Relaxed structures from a DFT study of interstitial K at the coherent twin boundary on (111) in Si (Fd-3m)

They can include metastable forms, forms that only their symmetry keeps from distorting, and reference structures, such as a clean host or a free molecule. Many lattices were held, and may come from another functional. Learned potentials proposed many of the starting structures, and made any amorphous part.

A periodic cell with the fault and a point defect at one site (1 K and 288 Si atoms, charge +1), relaxed in r2SCAN:
289
Lattice="11.54 -6.6626 0 0 13.3252 0 0 0 37.7229" pbc="T T T"
Si 9.618 -3.332 2.323
Si 0.008 0.001 2.316
Si 3.85 -0.001 2.326
Si 7.692 0.001 2.316
Si 1.927 3.329 2.326
Si 5.773 3.329 2.326
Si 9.622 3.33 2.323
Si 0.001 6.662 2.323
Si 3.85 6.655 2.316
Si 7.698 6.662 2.323
Si 1.926 9.99 2.323
Si 5.773 9.99 2.323
Si 7.697 -4.443 3.108
Si 1.927 -1.113 3.104
Si 5.773 -1.113 3.104
Si 9.612 -1.108 3.095
Si 0.002 2.22 3.104
Si 3.85 2.219 3.112
Si 7.698 2.22 3.104
Si 1.926 5.551 3.104
Si 5.774 5.551 3.104
Si 9.628 5.555 3.095
Si 0.003 8.882 3.108
Si 3.85 8.873 3.095
Si 9.604 -1.103 5.445
Si 9.636 5.56 5.445
Si 3.85 8.863 5.445
Si 7.697 -4.444 5.462
Si 11.538 -4.443 5.458
Si 5.775 -1.117 5.458
Si 3.85 2.219 5.469
Si 7.702 2.22 5.458
Si 1.923 5.554 5.458
Si 5.777 5.554 5.458
Si 0.003 8.882 5.462
Si 1.925 12.208 5.458
Si 9.62 -5.551 6.248
Si 7.695 -2.225 6.248
Si 11.525 -2.212 6.211
Si 1.922 1.106 6.24
Si 5.778 1.106 6.24
Si 9.621 1.111 6.248
Si 3.85 4.445 6.24
Si 7.716 4.451 6.211
Si 1.924 7.771 6.248
Si 5.776 7.771 6.248
Si 0.006 11.101 6.248
Si 3.85 11.081 6.211
Si 9.624 -5.542 8.603
Si 7.684 -2.225 8.603
Si 11.443 -2.164 8.554
Si 1.895 1.09 8.589
Si 5.806 1.09 8.589
Si 9.616 1.121 8.603
Si 3.85 4.477 8.589
Si 7.797 4.499 8.553
Si 1.918 7.762 8.603
Si 5.782 7.762 8.603
Si 3.85 10.986 8.554
Si 0.016 11.1 8.603
Si 3.85 -0.169 9.345
Si 1.781 3.413 9.344
Si 5.919 3.414 9.344
Si 9.594 -3.331 9.405
Si 7.713 -0.011 9.405
Si 11.528 0.02 9.405
Si 9.646 3.332 9.405
Si 3.85 6.68 9.405
Si 7.712 6.683 9.405
Si 11.528 6.652 9.405
Si 1.916 9.969 9.405
Si 5.785 9.969 9.405
K 3.85 2.22 10.593
Si 9.594 -3.33 11.781
Si 3.85 -0.169 11.841
Si 7.713 -0.011 11.78
Si 11.528 0.02 11.781
Si 9.646 3.332 11.781
Si 1.781 3.414 11.84
Si 5.919 3.414 11.84
Si 3.85 6.68 11.78
Si 7.712 6.683 11.781
Si 11.528 6.652 11.78
Si 1.916 9.969 11.781
Si 5.784 9.969 11.781
Si 9.624 -5.541 12.582
Si 7.684 -2.225 12.582
Si 11.442 -2.164 12.632
Si 1.894 1.091 12.597
Si 5.806 1.091 12.597
Si 9.616 1.121 12.582
Si 3.85 4.477 12.596
Si 7.797 4.499 12.632
Si 1.918 7.762 12.582
Si 5.782 7.762 12.582
Si 3.85 10.987 12.632
Si 0.016 11.101 12.582
Si 9.619 -5.55 14.937
Si 7.695 -2.224 14.937
Si 1.922 1.107 14.946
Si 5.778 1.107 14.946
Si 9.621 1.112 14.937
Si 3.85 4.446 14.946
Si 1.924 7.772 14.937
Si 5.776 7.772 14.937
Si 0.005 11.102 14.937
Si 11.525 -2.211 14.974
Si 7.715 4.452 14.974
Si 3.85 11.082 14.974
Si 7.697 -4.443 15.723
Si 11.538 -4.442 15.727
Si 5.775 -1.116 15.727
Si 9.604 -1.102 15.74
Si 3.85 2.22 15.716
Si 7.702 2.221 15.727
Si 1.923 5.555 15.727
Si 5.776 5.555 15.727
Si 9.636 5.561 15.741
Si 0.003 8.883 15.724
Si 3.85 8.864 15.74
Si 1.925 12.209 15.727
Si 7.697 -4.442 18.078
Si 1.927 -1.112 18.081
Si 5.773 -1.112 18.081
Si 9.612 -1.107 18.09
Si 0.002 2.221 18.081
Si 3.85 2.22 18.073
Si 7.697 2.221 18.081
Si 1.925 5.552 18.081
Si 5.774 5.552 18.081
Si 9.628 5.556 18.09
Si 0.003 8.883 18.078
Si 3.85 8.874 18.09
Si 5.773 -3.334 18.863
Si 9.618 -3.331 18.862
Si 0.008 0.002 18.87
Si 3.85 0 18.86
Si 7.691 0.002 18.869
Si 1.927 3.33 18.86
Si 5.773 3.33 18.86
Si 9.622 3.331 18.862
Si 0.001 6.663 18.863
Si 3.85 6.656 18.87
Si 7.698 6.663 18.863
Si 1.926 9.991 18.862
Si 5.773 -3.332 21.216
Si 9.619 -3.332 21.216
Si 0.005 0.001 21.221
Si 3.849 0 21.214
Si 7.694 0.001 21.221
Si 1.927 3.33 21.214
Si 5.772 3.33 21.215
Si 9.62 3.331 21.216
Si 0.003 6.662 21.216
Si 3.849 6.659 21.221
Si 7.696 6.662 21.216
Si 1.926 9.993 21.216
Si 9.619 -5.553 21.998
Si 3.849 -2.221 21.996
Si 7.696 -2.222 21.998
Si 1.928 1.111 22
Si 5.771 1.111 22
Si 9.619 1.11 21.998
Si 0.003 4.441 21.996
Si 3.849 4.439 22
Si 7.696 4.441 21.996
Si 1.926 7.772 21.998
Si 5.773 7.772 21.998
Si 0.003 11.103 21.998
Si 9.619 -5.553 24.352
Si 3.849 -2.221 24.35
Si 7.696 -2.222 24.352
Si 1.927 1.11 24.353
Si 5.772 1.11 24.353
Si 9.619 1.11 24.352
Si 0.003 4.441 24.35
Si 3.849 4.44 24.353
Si 7.696 4.441 24.35
Si 1.926 7.772 24.352
Si 5.773 7.772 24.352
Si 0.003 11.103 24.352
Si 7.696 -4.443 25.133
Si 1.926 -1.111 25.132
Si 5.772 -1.111 25.132
Si 9.619 -1.111 25.132
Si 0.002 2.22 25.132
Si 3.849 2.22 25.135
Si 7.696 2.22 25.132
Si 1.926 5.551 25.132
Si 5.772 5.551 25.132
Si 9.619 5.551 25.132
Si 0.002 8.883 25.133
Si 3.849 8.883 25.132
Si 7.696 -4.442 27.484
Si 1.926 -1.111 27.483
Si 5.773 -1.111 27.483
Si 9.619 -1.111 27.483
Si 0.002 2.22 27.483
Si 3.849 2.22 27.485
Si 7.696 2.22 27.483
Si 1.926 5.552 27.483
Si 5.773 5.551 27.483
Si 9.619 5.551 27.483
Si 0.003 8.883 27.484
Si 3.849 8.883 27.483
Si 5.772 -3.332 28.268
Si 9.619 -3.332 28.268
Si 0.002 -0.001 28.268
Si 3.849 -0.001 28.268
Si 7.696 -0.001 28.268
Si 1.925 3.331 28.268
Si 5.773 3.331 28.268
Si 9.619 3.33 28.268
Si 0.002 6.662 28.268
Si 3.849 6.662 28.268
Si 7.696 6.662 28.268
Si 1.926 9.993 28.268
Si 5.772 -3.332 30.64
Si 9.619 -3.332 30.64
Si 0.002 -0.001 30.641
Si 3.849 -0.001 30.64
Si 7.695 -0.001 30.64
Si 1.925 3.331 30.64
Si 5.773 3.331 30.64
Si 9.619 3.33 30.64
Si 0.002 6.662 30.64
Si 3.849 6.662 30.64
Si 7.695 6.662 30.64
Si 1.925 9.993 30.64
Si 7.696 -4.443 31.424
Si 1.926 -1.111 31.425
Si 5.772 -1.111 31.425
Si 9.619 -1.111 31.425
Si 0.002 2.22 31.425
Si 3.849 2.22 31.423
Si 7.696 2.22 31.425
Si 1.926 5.551 31.425
Si 5.772 5.551 31.425
Si 9.619 5.551 31.425
Si 0.002 8.883 31.424
Si 3.849 8.883 31.425
Si 7.696 -4.443 33.776
Si 1.926 -1.112 33.776
Si 5.772 -1.112 33.776
Si 9.619 -1.112 33.777
Si 0.002 2.22 33.776
Si 3.849 2.22 33.773
Si 7.696 2.22 33.776
Si 1.926 5.551 33.776
Si 5.772 5.551 33.776
Si 9.619 5.551 33.777
Si 0.002 8.882 33.776
Si 3.849 8.882 33.777
Si 9.619 -5.553 34.557
Si 3.849 -2.222 34.558
Si 7.696 -2.222 34.557
Si 1.927 1.11 34.556
Si 5.771 1.11 34.556
Si 9.619 1.109 34.557
Si 0.003 4.44 34.558
Si 3.849 4.439 34.556
Si 7.696 4.44 34.558
Si 1.926 7.772 34.557
Si 5.773 7.772 34.557
Si 0.003 11.103 34.557
Si 9.619 -5.553 36.91
Si 3.849 -2.222 36.912
Si 7.696 -2.222 36.91
Si 1.928 1.11 36.908
Si 5.771 1.11 36.908
Si 9.619 1.109 36.91
Si 0.003 4.44 36.912
Si 3.849 4.438 36.908
Si 7.696 4.44 36.912
Si 1.926 7.771 36.91
Si 5.773 7.771 36.91
Si 0.003 11.103 36.91
Si 5.773 -3.333 37.692
Si 9.619 -3.333 37.692
Si 0.005 0 37.687
Si 3.849 -0.001 37.694
Si 7.694 0 37.687
Si 1.927 3.33 37.694
Si 5.772 3.33 37.694
Si 9.62 3.33 37.692
Si 0.003 6.662 37.692
Si 3.849 6.659 37.687
Si 7.696 6.662 37.692
Si 1.926 9.992 37.692

A periodic cell with the fault and a point defect at one site (1 K and 288 Si atoms, charge +1), relaxed in r2SCAN:
289
Lattice="11.54 -6.6626 0 0 13.3252 0 0 0 37.7229" pbc="T T T"
Si 11.537 -6.659 2.326
Si 5.762 -3.325 2.316
Si 9.612 -3.327 2.323
Si 3.843 0.003 2.326
Si 7.692 0.005 2.323
Si 11.537 0.002 2.324
Si 1.92 3.329 2.316
Si 5.768 3.336 2.323
Si 9.618 3.338 2.316
Si 3.843 6.664 2.324
Si 7.688 6.667 2.323
Si 1.92 9.998 2.326
Si 7.683 -4.433 3.096
Si 11.536 -4.437 3.104
Si 1.92 -1.106 3.113
Si 5.768 -1.106 3.105
Si 9.613 -1.106 3.108
Si 3.845 2.225 3.104
Si 7.698 2.229 3.096
Si 11.537 2.224 3.105
Si 1.92 5.547 3.096
Si 5.767 5.556 3.108
Si 9.613 5.557 3.105
Si 3.843 8.886 3.105
Si 7.675 -4.428 5.446
Si 7.707 2.235 5.446
Si 1.921 5.537 5.446
Si 11.534 -4.433 5.459
Si 1.921 -1.106 5.47
Si 5.772 -1.105 5.459
Si 9.614 -1.106 5.463
Si 3.848 2.229 5.458
Si 11.536 2.22 5.459
Si 5.768 5.557 5.463
Si 9.609 5.557 5.459
Si 3.846 8.883 5.459
Si 9.596 -5.537 6.212
Si 3.849 -2.219 6.24
Si 7.692 -2.213 6.249
Si 11.535 -2.217 6.249
Si 1.921 1.121 6.239
Si 5.786 1.126 6.212
Si 9.616 1.113 6.249
Si 3.847 4.446 6.249
Si 7.691 4.449 6.249
Si 11.533 4.444 6.241
Si 1.921 7.756 6.212
Si 5.766 7.776 6.249
Si 9.515 -5.489 8.554
Si 3.877 -2.235 8.59
Si 7.688 -2.203 8.604
Si 11.53 -2.226 8.604
Si 9.628 1.113 8.604
Si 1.922 1.152 8.588
Si 5.869 1.174 8.554
Si 3.854 4.436 8.604
Si 11.508 4.427 8.59
Si 7.697 4.459 8.604
Si 1.922 7.66 8.554
Si 5.756 7.775 8.604
Si 11.394 -6.574 9.344
Si 3.991 0.089 9.344
Si 1.922 9.829 9.345
Si 5.785 -3.335 9.406
Si 9.6 -3.305 9.406
Si 7.718 0.008 9.405
Si 11.527 -0.019 9.406
Si 9.6 3.327 9.406
Si 1.922 3.354 9.405
Si 5.784 3.358 9.405
Si 3.857 6.644 9.406
Si 7.667 6.67 9.405
K 1.924 -1.107 10.594
Si 11.395 -6.574 11.84
Si 5.786 -3.335 11.781
Si 9.602 -3.305 11.781
Si 7.719 0.008 11.781
Si 11.529 -0.019 11.782
Si 3.992 0.089 11.84
Si 9.601 3.327 11.781
Si 1.923 3.354 11.78
Si 5.786 3.358 11.781
Si 3.858 6.643 11.781
Si 7.668 6.67 11.781
Si 1.924 9.83 11.841
Si 9.516 -5.489 12.632
Si 3.879 -2.235 12.597
Si 7.689 -2.203 12.583
Si 11.532 -2.226 12.583
Si 9.629 1.113 12.583
Si 1.923 1.151 12.596
Si 5.87 1.173 12.632
Si 3.855 4.436 12.583
Si 11.508 4.428 12.597
Si 7.698 4.459 12.583
Si 1.924 7.66 12.633
Si 5.757 7.776 12.583
Si 3.853 -2.218 14.946
Si 7.696 -2.212 14.938
Si 11.539 -2.216 14.938
Si 1.925 1.121 14.945
Si 9.62 1.114 14.938
Si 3.851 4.446 14.938
Si 11.537 4.445 14.946
Si 7.694 4.45 14.938
Si 5.77 7.777 14.938
Si 9.6 -5.536 14.974
Si 5.79 1.127 14.974
Si 1.925 7.757 14.975
Si 7.679 -4.427 15.741
Si 11.538 -4.433 15.727
Si 1.925 -1.105 15.716
Si 5.776 -1.104 15.728
Si 9.618 -1.105 15.724
Si 3.851 2.23 15.727
Si 7.711 2.236 15.741
Si 1.925 5.538 15.742
Si 5.771 5.558 15.724
Si 9.613 5.559 15.727
Si 0 8.884 15.728
Si 3.85 8.884 15.728
Si 7.688 -4.431 18.09
Si 1.925 -1.104 18.073
Si 5.773 -1.104 18.082
Si 9.619 -1.104 18.079
Si 0.001 2.227 18.082
Si 3.85 2.227 18.082
Si 7.703 2.231 18.09
Si 1.925 5.549 18.091
Si 5.772 5.558 18.078
Si 9.618 5.559 18.082
Si 0.002 8.888 18.082
Si 3.849 8.889 18.082
Si 5.767 -3.323 18.87
Si 9.617 -3.324 18.863
Si 0.002 0.005 18.86
Si 3.848 0.006 18.86
Si 7.697 0.007 18.863
Si 1.925 3.331 18.87
Si 5.773 3.338 18.863
Si 9.623 3.34 18.87
Si 0.002 6.667 18.863
Si 3.849 6.667 18.863
Si 7.693 6.67 18.863
Si 1.925 10.001 18.86
Si 5.77 -3.325 21.222
Si 9.619 -3.325 21.217
Si 0.003 0.005 21.215
Si 3.848 0.005 21.215
Si 7.696 0.006 21.217
Si 1.925 3.334 21.222
Si 5.772 3.337 21.217
Si 9.621 3.338 21.222
Si 0.002 6.668 21.217
Si 3.849 6.668 21.217
Si 7.695 6.668 21.217
Si 1.925 10 21.215
Si 9.619 -5.547 21.997
Si 3.847 -2.215 22
Si 7.695 -2.215 21.999
Si 1.925 1.113 22
Si 5.771 1.115 21.997
Si 9.619 1.116 21.999
Si 0.002 4.447 21.999
Si 3.849 4.447 21.999
Si 7.695 4.447 21.999
Si 1.925 7.779 21.997
Si 5.772 7.778 21.999
Si 0.004 11.111 22
Si 9.618 -5.548 24.351
Si 3.847 -2.216 24.353
Si 7.695 -2.216 24.352
Si 1.925 1.114 24.353
Si 5.771 1.115 24.351
Si 9.618 1.115 24.352
Si 0.001 4.446 24.352
Si 3.848 4.446 24.352
Si 7.695 4.446 24.352
Si 1.925 7.778 24.351
Si 5.772 7.777 24.352
Si 0.002 11.109 24.353
Si 7.695 -4.437 25.132
Si 1.925 -1.106 25.136
Si 5.771 -1.106 25.132
Si 9.618 -1.106 25.133
Si 0.001 2.225 25.132
Si 3.848 2.225 25.132
Si 7.694 2.225 25.132
Si 1.925 5.557 25.132
Si 5.771 5.556 25.133
Si 9.618 5.557 25.132
Si 0.001 8.888 25.132
Si 3.848 8.888 25.132
Si 7.694 -4.438 27.484
Si 1.924 -1.107 27.486
Si 5.771 -1.106 27.484
Si 9.617 -1.106 27.484
Si 0.001 2.225 27.484
Si 3.847 2.225 27.484
Si 7.694 2.225 27.484
Si 1.924 5.556 27.484
Si 5.771 5.556 27.484
Si 9.617 5.556 27.484
Si 0.001 8.887 27.484
Si 3.848 8.887 27.484
Si 5.771 -3.328 28.269
Si 9.617 -3.328 28.269
Si 0 0.004 28.269
Si 3.847 0.004 28.269
Si 7.694 0.004 28.268
Si 1.924 3.335 28.268
Si 5.77 3.335 28.269
Si 9.617 3.335 28.268
Si 0.001 6.666 28.269
Si 3.847 6.666 28.269
Si 7.694 6.666 28.268
Si 1.924 9.997 28.269
Si 11.539 -6.66 30.641
Si 5.769 -3.329 30.641
Si 9.616 -3.329 30.641
Si 3.846 0.003 30.64
Si 7.692 0.003 30.641
Si 1.923 3.334 30.641
Si 5.769 3.334 30.641
Si 9.616 3.334 30.641
Si -0.001 6.665 30.641
Si 3.846 6.665 30.641
Si 7.693 6.665 30.641
Si 1.923 9.996 30.641
Si 7.693 -4.439 31.426
Si 1.923 -1.108 31.423
Si 5.769 -1.108 31.426
Si 9.616 -1.108 31.425
Si -0.001 2.224 31.426
Si 3.846 2.224 31.426
Si 7.693 2.223 31.426
Si 1.923 5.555 31.426
Si 5.769 5.555 31.425
Si 9.616 5.555 31.426
Si -0.001 8.886 31.426
Si 3.846 8.886 31.426
Si 7.691 -4.439 33.777
Si 11.538 -4.439 33.777
Si 1.921 -1.108 33.774
Si 5.768 -1.108 33.777
Si 9.614 -1.108 33.776
Si 3.844 2.223 33.777
Si 7.691 2.223 33.777
Si 11.538 2.223 33.777
Si 1.921 5.555 33.777
Si 5.768 5.555 33.776
Si 9.614 5.555 33.777
Si 3.844 8.886 33.777
Si 9.615 -5.55 34.559
Si 3.843 -2.218 34.556
Si 7.691 -2.218 34.557
Si 11.538 -2.218 34.557
Si 1.921 1.112 34.556
Si 5.768 1.113 34.559
Si 9.614 1.113 34.557
Si 3.845 4.444 34.557
Si 7.691 4.444 34.557
Si 11.539 4.445 34.556
Si 1.921 7.776 34.559
Si 5.768 7.775 34.557
Si 9.614 -5.55 36.912
Si 3.842 -2.217 36.909
Si 7.69 -2.218 36.91
Si 11.537 -2.218 36.91
Si 1.92 1.111 36.909
Si 5.767 1.113 36.912
Si 9.614 1.113 36.91
Si 3.844 4.444 36.91
Si 7.69 4.445 36.91
Si 11.539 4.446 36.909
Si 1.92 7.776 36.913
Si 5.767 7.776 36.91
Si 11.538 -6.66 37.694
Si 5.765 -3.327 37.688
Si 9.613 -3.328 37.693
Si 3.843 0.002 37.694
Si 7.691 0.003 37.693
Si 11.537 0.003 37.693
Si 1.92 3.332 37.688
Si 5.767 3.335 37.693
Si 9.616 3.336 37.688
Si 3.844 6.665 37.693
Si 7.69 6.666 37.693
Si 1.92 9.998 37.695

A periodic cell with the fault and a point defect at one site (1 K and 288 Si atoms, charge +1), relaxed in r2SCAN:
289
Lattice="11.54 -6.6626 0 0 13.3252 0 0 0 37.7229" pbc="T T T"
K 3.848 2.221 0.776
Si 9.6 -3.322 2.347
Si 0.004 0.002 2.344
Si 7.689 0.002 2.344
Si 11.523 0.01 2.347
Si 9.634 3.341 2.347
Si 3.847 6.658 2.344
Si 7.71 6.673 2.347
Si 1.923 9.974 2.347
Si 5.771 9.974 2.347
Si 3.846 -0.095 2.412
Si 1.841 3.379 2.411
Si 5.853 3.379 2.412
Si 7.694 -4.442 3.14
Si 9.609 -1.106 3.139
Si 9.624 5.557 3.14
Si 0 8.884 3.14
Si 3.847 8.875 3.14
Si 11.499 -4.446 3.161
Si 5.795 -1.144 3.161
Si 7.735 2.216 3.161
Si 1.907 5.59 3.16
Si 5.787 5.59 3.161
Si 1.899 12.181 3.161
Si 3.847 2.221 3.365
Si 7.693 -4.442 5.499
Si 11.528 -4.442 5.514
Si 5.776 -1.121 5.514
Si 9.615 -1.11 5.497
Si 7.705 2.22 5.514
Si 1.918 5.563 5.514
Si 5.776 5.563 5.514
Si 9.618 5.553 5.497
Si 0 8.883 5.499
Si 3.847 8.882 5.497
Si 1.917 12.205 5.514
Si 3.847 2.221 5.664
Si 7.701 -2.225 6.293
Si 11.536 -2.218 6.288
Si 1.895 1.094 6.318
Si 5.799 1.094 6.318
Si 9.624 1.106 6.293
Si 7.698 4.444 6.288
Si 11.533 4.438 6.293
Si 3.847 4.475 6.318
Si 1.923 7.781 6.293
Si 5.77 7.781 6.293
Si 9.61 7.769 6.293
Si 3.847 11.1 6.288
Si 7.697 -2.223 8.644
Si 11.538 -2.22 8.641
Si 9.621 1.108 8.644
Si 7.695 4.442 8.641
Si 11.536 4.439 8.645
Si 1.923 7.778 8.644
Si 5.77 7.778 8.645
Si 9.612 7.77 8.645
Si 3.847 11.102 8.641
Si 1.911 1.103 8.663
Si 5.782 1.103 8.663
Si 3.846 4.456 8.663
Si 5.772 -3.329 9.429
Si 9.618 -3.334 9.429
Si 3.847 -0.003 9.428
Si 7.704 -0.006 9.439
Si 1.921 3.333 9.428
Si 5.772 3.333 9.428
Si 9.615 3.328 9.429
Si 0.003 6.663 9.429
Si 3.847 6.675 9.439
Si 7.69 6.662 9.429
Si 11.529 6.656 9.439
Si 1.922 9.997 9.429
Si 5.771 -3.33 11.801
Si 9.618 -3.333 11.801
Si 3.847 -0.001 11.8
Si 7.698 -0.003 11.807
Si 1.922 3.332 11.8
Si 5.771 3.332 11.8
Si 9.616 3.33 11.801
Si 0.002 6.662 11.801
Si 3.847 6.668 11.807
Si 7.692 6.662 11.801
Si 11.536 6.66 11.807
Si 1.923 9.995 11.801
Si 3.846 -2.221 12.585
Si 7.695 -2.223 12.587
Si 1.922 1.11 12.583
Si 5.771 1.11 12.583
Si 9.619 1.11 12.587
Si 0 4.442 12.585
Si 3.846 4.443 12.583
Si 7.693 4.442 12.585
Si 11.538 4.439 12.587
Si 1.922 7.775 12.587
Si 5.771 7.775 12.587
Si 9.614 7.773 12.587
Si 9.616 -5.552 14.937
Si 3.847 -2.221 14.935
Si 7.694 -2.222 14.937
Si 1.924 1.111 14.934
Si 5.77 1.111 14.934
Si 9.618 1.111 14.937
Si 0 4.442 14.935
Si 3.847 4.442 14.934
Si 7.694 4.442 14.935
Si 1.923 7.774 14.937
Si 5.771 7.774 14.937
Si 0 11.103 14.937
Si 7.693 -4.442 15.718
Si 1.923 -1.11 15.714
Si 5.77 -1.11 15.714
Si 9.617 -1.111 15.715
Si 0 2.221 15.714
Si 3.847 2.221 15.714
Si 7.693 2.221 15.714
Si 1.924 5.552 15.714
Si 5.77 5.552 15.714
Si 9.616 5.552 15.715
Si 0 8.884 15.718
Si 3.847 8.884 15.715
Si 7.694 -4.441 18.069
Si 1.924 -1.11 18.067
Si 5.77 -1.11 18.067
Si 9.617 -1.11 18.068
Si 0.001 2.221 18.067
Si 3.847 2.221 18.066
Si 7.693 2.221 18.067
Si 1.924 5.552 18.067
Si 5.77 5.552 18.067
Si 9.617 5.552 18.068
Si 0 8.884 18.069
Si 3.847 8.884 18.068
Si 5.77 -3.331 18.848
Si 9.617 -3.331 18.848
Si 0 0 18.847
Si 3.847 0 18.847
Si 7.693 0 18.847
Si 1.924 3.331 18.847
Si 5.77 3.331 18.847
Si 9.617 3.331 18.848
Si 0 6.662 18.848
Si 3.847 6.663 18.847
Si 7.693 6.662 18.848
Si 1.924 9.994 18.848
Si 5.77 -3.331 21.2
Si 9.617 -3.331 21.2
Si 0.001 0.001 21.199
Si 3.847 0 21.2
Si 7.693 0.001 21.199
Si 1.924 3.332 21.2
Si 5.77 3.332 21.2
Si 9.617 3.332 21.2
Si 0 6.663 21.2
Si 3.847 6.662 21.199
Si 7.694 6.663 21.2
Si 1.924 9.994 21.2
Si 9.617 -5.552 21.979
Si 3.847 -2.221 21.979
Si 7.693 -2.22 21.979
Si 1.924 1.111 21.98
Si 5.77 1.111 21.98
Si 9.616 1.111 21.979
Si 0 4.442 21.979
Si 3.847 4.442 21.98
Si 7.693 4.442 21.979
Si 1.924 7.773 21.979
Si 5.77 7.773 21.979
Si 0 11.105 21.979
Si 9.618 -5.551 24.331
Si 3.847 -2.221 24.331
Si 7.693 -2.22 24.331
Si 1.924 1.111 24.333
Si 5.77 1.111 24.332
Si 9.616 1.111 24.331
Si 0 4.442 24.331
Si 3.847 4.442 24.332
Si 7.694 4.442 24.331
Si 1.924 7.773 24.331
Si 5.77 7.773 24.331
Si 0.001 11.105 24.331
Si 7.694 -4.441 25.109
Si 1.925 -1.11 25.111
Si 5.769 -1.11 25.111
Si 9.616 -1.11 25.11
Si 0.001 2.222 25.111
Si 3.847 2.221 25.113
Si 7.693 2.222 25.111
Si 1.923 5.552 25.111
Si 5.771 5.552 25.111
Si 9.617 5.553 25.11
Si 0 8.884 25.109
Si 3.847 8.883 25.11
Si 7.694 -4.441 27.459
Si 1.926 -1.111 27.462
Si 5.769 -1.111 27.462
Si 9.616 -1.109 27.46
Si 0.001 2.223 27.462
Si 3.847 2.221 27.464
Si 7.694 2.223 27.462
Si 1.923 5.552 27.462
Si 5.772 5.552 27.461
Si 9.619 5.553 27.46
Si 0.001 8.884 27.459
Si 3.847 8.882 27.46
Si 5.771 -3.333 28.243
Si 9.615 -3.33 28.244
Si 0.003 0.002 28.241
Si 3.847 0.001 28.249
Si 7.691 0.002 28.241
Si 1.924 3.331 28.249
Si 5.77 3.332 28.248
Si 9.619 3.333 28.244
Si -0.001 6.664 28.243
Si 3.847 6.66 28.241
Si 7.695 6.664 28.244
Si 1.924 9.992 28.244
Si 9.612 -3.328 30.614
Si 0.006 0.004 30.611
Si 3.847 0 30.621
Si 7.688 0.004 30.611
Si 11.535 0.003 30.614
Si 1.923 3.332 30.621
Si 5.771 3.332 30.621
Si 9.622 3.335 30.614
Si 3.847 6.656 30.611
Si 7.699 6.666 30.614
Si 1.924 9.989 30.614
Si 5.77 9.989 30.614
Si 7.694 -4.441 31.405
Si 11.535 -4.438 31.397
Si 5.77 -1.116 31.397
Si 9.608 -1.105 31.393
Si 3.847 2.221 31.411
Si 7.699 2.225 31.397
Si 1.918 5.556 31.397
Si 5.776 5.555 31.397
Si 9.626 5.558 31.393
Si 0.001 8.884 31.405
Si 3.847 8.874 31.393
Si 1.924 12.209 31.397
Si 11.527 -4.438 33.746
Si 5.773 -1.124 33.746
Si 9.6 -1.101 33.74
Si 7.707 2.225 33.746
Si 1.913 5.562 33.746
Si 5.78 5.562 33.746
Si 9.634 5.562 33.74
Si 3.847 8.864 33.74
Si 1.92 12.202 33.746
Si 7.694 -4.442 33.758
Si 3.847 2.221 33.765
Si 0 8.884 33.758
Si 9.614 -5.55 34.546
Si 7.693 -2.224 34.546
Si 11.52 -2.209 34.508
Si 1.908 1.102 34.509
Si 5.786 1.102 34.509
Si 9.62 1.112 34.546
Si 3.847 4.46 34.509
Si 7.714 4.454 34.507
Si 1.921 7.775 34.546
Si 5.773 7.775 34.546
Si 0.001 11.101 34.546
Si 3.847 11.081 34.508
Si 1.846 1.066 36.846
Si 5.847 1.066 36.846
Si 3.847 4.531 36.846
Si 9.616 -5.537 36.904
Si 7.68 -2.229 36.904
Si 11.406 -2.143 36.852
Si 9.617 1.126 36.904
Si 7.828 4.519 36.852
Si 1.909 7.766 36.903
Si 5.784 7.766 36.904
Si 3.847 10.949 36.852
Si 0.013 11.096 36.904
Si 3.847 -0.214 37.628
Si 1.738 3.438 37.628
Si 5.956 3.439 37.627
Si 9.582 -3.333 37.711
Si 7.728 -0.02 37.705
Si 11.525 0.031 37.711
Si 9.651 3.33 37.711
Si 11.506 6.643 37.705
Si 3.847 6.702 37.705
Si 7.709 6.693 37.71
Si 1.904 9.965 37.711
Si 5.789 9.965 37.711
